Relaxed point defects in Ta2HfC3 (P63/mcm)

Each is one defect in a periodic cell, named by the atoms that it adds and removes. Nearby atoms may have rearranged, and its site needn't be the most stable one. Unless it was free, the lattice is the bulk crystal's, which may come from another functional.

Cu in place of one Hf atom (C36CuHf11Ta24), relaxed in r2SCAN:
72
Lattice="-8.2204 -4.746 0 8.2204 -4.746 0 0 0 10.6032" pbc="T T T"
Ta 0 -9.432 0.002
Hf -2.692 -7.882 0.001
Hf 2.708 -7.89 0
Hf -5.478 -6.325 -0.001
Cu 0.129 -6.262 0
Ta -2.687 -4.776 0.001
Ta 2.707 -4.765 0.001
Hf 0.001 -3.203 0.003
Hf -2.736 -1.581 0.003
C -3.627 -6.301 1.32
C -6.427 -4.737 1.321
C -0.955 -4.747 1.35
C 4.536 -4.737 1.325
C -3.643 -3.194 1.326
C 1.84 -3.197 1.321
C -0.889 -1.558 1.326
C -0.892 -7.951 1.354
C 1.851 -6.291 1.358
Ta 0.909 -7.876 2.623
Ta -1.792 -6.342 2.622
Ta 0.882 -4.765 2.624
Ta -4.586 -4.745 2.644
Ta 3.667 -3.142 2.644
Ta 0.926 -1.601 2.645
Ta 3.688 -6.341 2.655
Ta 6.368 -4.768 2.659
Ta -1.828 -3.129 2.659
C -0.896 -7.943 3.983
C -3.628 -6.299 3.973
C 1.849 -6.296 3.982
C -6.428 -4.739 3.972
C -0.949 -4.743 3.983
C 4.536 -4.745 3.985
C -3.637 -3.19 3.985
C 1.842 -3.198 3.973
C -0.897 -1.555 3.986
Ta 0.001 -9.487 5.302
Hf -2.737 -7.908 5.303
Hf 2.739 -7.908 5.303
Hf -5.479 -6.327 5.291
Hf 0.001 -6.327 5.303
Ta -2.736 -4.748 5.304
Ta 2.738 -4.747 5.303
Hf 0.001 -3.166 5.303
Hf -2.739 -1.581 5.315
C 0.899 -7.942 6.623
C -1.847 -6.297 6.622
C 3.631 -6.298 6.633
C -4.535 -4.745 6.619
C 0.952 -4.743 6.623
C 6.432 -4.739 6.633
C -1.838 -3.197 6.633
C 3.639 -3.191 6.621
C 0.899 -1.555 6.621
Ta -3.685 -6.339 7.946
Ta -6.364 -4.765 7.948
Ta -0.908 -7.872 7.983
Ta 1.795 -6.345 7.981
Ta -0.886 -4.767 7.983
Ta 4.592 -4.745 7.962
Ta -3.664 -3.144 7.961
Ta 1.833 -3.128 7.951
Ta -0.922 -1.599 7.962
C 0.957 -4.743 9.248
C 0.891 -7.945 9.256
C -1.852 -6.289 9.251
C 3.632 -6.3 9.285
C -4.534 -4.736 9.28
C 6.43 -4.736 9.286
C -1.835 -3.197 9.285
C 3.646 -3.195 9.281
C 0.893 -1.558 9.28

Cu in place of one Ta atom (C36CuHf12Ta23), relaxed in r2SCAN:
72
Lattice="-8.2204 -4.746 0 8.2204 -4.746 0 0 0 10.6032" pbc="T T T"
Hf -5.493 -6.313 0.022
Ta -2.735 -4.744 0.006
Hf -5.493 -3.176 0.022
C -0.904 -7.93 1.306
C -3.618 -6.316 1.34
C 1.854 -6.316 1.342
C -6.511 -4.744 1.284
C -0.943 -4.744 1.337
C 4.536 -4.744 1.309
C -3.617 -3.172 1.34
C 1.854 -3.172 1.342
C -0.904 -1.559 1.306
Ta 0.904 -7.962 2.652
Ta -1.794 -6.372 2.652
Ta 3.683 -6.325 2.652
Cu -4.115 -4.745 2.652
Ta 0.922 -4.744 2.652
Ta 6.395 -4.744 2.652
Ta 3.683 -3.163 2.652
Ta -1.794 -3.116 2.652
Ta 0.903 -1.526 2.652
C -0.905 -7.93 3.998
C -3.618 -6.316 3.964
C 1.854 -6.316 3.962
C -6.511 -4.744 4.02
C -0.943 -4.744 3.968
C 4.536 -4.744 3.995
C -3.617 -3.172 3.964
C 1.854 -3.172 3.962
C -0.905 -1.559 3.998
Hf -5.493 -6.313 5.282
Hf 0.003 -6.327 5.305
Hf 5.481 -6.319 5.32
Ta -2.735 -4.744 5.298
Ta 2.745 -4.744 5.33
Ta 8.197 -4.744 5.337
Hf -5.493 -3.176 5.282
Hf 0.003 -3.162 5.306
Hf 5.481 -3.169 5.32
C 0.891 -7.938 6.628
C -1.845 -6.294 6.626
C 3.629 -6.309 6.622
C -4.536 -4.744 6.609
C 0.945 -4.744 6.618
C 6.399 -4.744 6.639
C -1.845 -3.194 6.626
C 3.629 -3.18 6.621
C 0.891 -1.55 6.628
Ta -0.923 -7.889 7.954
Ta -3.672 -6.339 7.954
Ta 1.817 -6.338 7.954
Ta -6.382 -4.744 7.954
Ta -0.9 -4.744 7.954
Ta 4.553 -4.744 7.954
Ta 1.817 -3.151 7.954
Ta -3.672 -3.149 7.954
Ta -0.923 -1.599 7.954
C 0.891 -7.938 9.279
C -1.846 -6.294 9.281
C 3.629 -6.309 9.286
C -4.536 -4.744 9.298
C 0.945 -4.744 9.289
C 6.399 -4.744 9.269
C -1.845 -3.194 9.281
C 3.629 -3.18 9.286
C 0.891 -1.55 9.279
Hf 0.002 -6.327 10.602
Hf 5.482 -6.319 10.587
Ta 2.745 -4.744 10.577
Ta 8.198 -4.744 10.57
Hf 0.003 -3.162 10.602
Hf 5.481 -3.169 10.587

Cu in place of one C atom (C35CuHf12Ta24), relaxed in r2SCAN:
72
Lattice="-8.2204 -4.746 0 8.2204 -4.746 0 0 0 10.6032" pbc="T T T"
Hf -2.737 -7.903 0.004
Ta 2.728 -4.746 0.001
Hf -2.737 -1.589 0.004
C -0.899 -7.931 1.314
C -3.624 -6.308 1.308
C 1.842 -6.285 1.311
C -0.942 -4.746 1.306
C 4.539 -4.746 1.316
C -3.624 -3.184 1.308
C 1.842 -3.207 1.311
C -0.899 -1.561 1.314
Cu -6.434 -4.746 1.553
Ta 3.662 -6.339 2.635
Ta 6.396 -4.746 2.633
Ta 3.662 -3.153 2.635
Ta 0.818 -7.701 2.732
Ta -1.813 -6.31 2.651
Ta -4.353 -4.746 2.719
Ta 0.868 -4.746 2.65
Ta -1.813 -3.182 2.651
Ta 0.818 -1.791 2.732
C -6.418 -4.746 3.791
C -0.915 -7.936 4.011
C -3.626 -6.317 4.009
C 1.849 -6.283 4.01
C -0.948 -4.746 4.012
C 4.535 -4.746 3.974
C -3.626 -3.175 4.009
C 1.849 -3.209 4.01
C -0.915 -1.557 4.011
Hf -5.483 -6.324 5.295
Hf -0.01 -6.314 5.334
Hf 5.473 -6.325 5.306
Ta 2.738 -4.746 5.318
Ta 8.209 -4.746 5.32
Hf -5.483 -3.168 5.295
Hf -0.01 -3.178 5.334
Hf 5.473 -3.167 5.306
Ta -2.728 -4.746 5.355
C 0.898 -7.939 6.617
C -1.846 -6.301 6.63
C 3.63 -6.314 6.621
C -4.537 -4.746 6.616
C 0.947 -4.746 6.63
C 6.438 -4.746 6.62
C -1.846 -3.191 6.63
C 3.63 -3.178 6.621
C 0.898 -1.553 6.617
Ta -0.918 -7.885 7.941
Ta -3.66 -6.336 7.944
Ta 1.814 -6.346 7.942
Ta -3.66 -3.156 7.944
Ta 1.814 -3.146 7.942
Ta -0.918 -1.607 7.941
Ta -6.372 -4.746 7.954
Ta -0.891 -4.746 7.957
Ta 4.582 -4.746 7.951
C 0.897 -7.937 9.272
C -1.841 -6.297 9.277
C 3.643 -6.294 9.264
C -4.533 -4.746 9.275
C 0.947 -4.746 9.279
C 6.405 -4.746 9.254
C -1.841 -3.195 9.277
C 3.643 -3.198 9.264
C 0.897 -1.555 9.272
Hf 2.787 -7.84 10.52
Ta 8.121 -4.746 10.458
Hf 2.787 -1.652 10.52
Hf 0.002 -6.332 10.597
Ta -2.738 -4.746 10.59
Hf 0.002 -3.16 10.597
